Relaxed structures from a DFT study of the gas-phase ligand exchange SiH2Cl2 + Al(CH3)3 → SiHCl2CH3 + AlH(CH3)2

They can include metastable forms and fragments. Learned potentials proposed many of the starting structures.

The products' complex (1 Al, 3 C, 2 Cl, 11 H and 1 Si atoms, singlet), relaxed in ωB97X-D3(BJ):
18
pbc="F F F"
Cl -0.384 1.026 -1.404
Si -1.691 -0.615 -1.46
H -0.855 -0.39 1.22
H -2.761 -0.354 -0.491
Cl -2.514 -0.529 -3.332
Al 0.362 0.637 1.001
C -0.729 -2.177 -1.3
H 0.039 -2.221 -2.086
H -0.248 -2.246 -0.315
H -1.41 -3.032 -1.43
C 2.122 -0.146 0.647
H 2.801 0.575 0.161
H 2.61 -0.456 1.589
H 2.075 -1.041 0.003
C 0.171 2.459 1.684
H 0.423 2.502 2.759
H 0.846 3.166 1.172
H -0.858 2.841 1.579
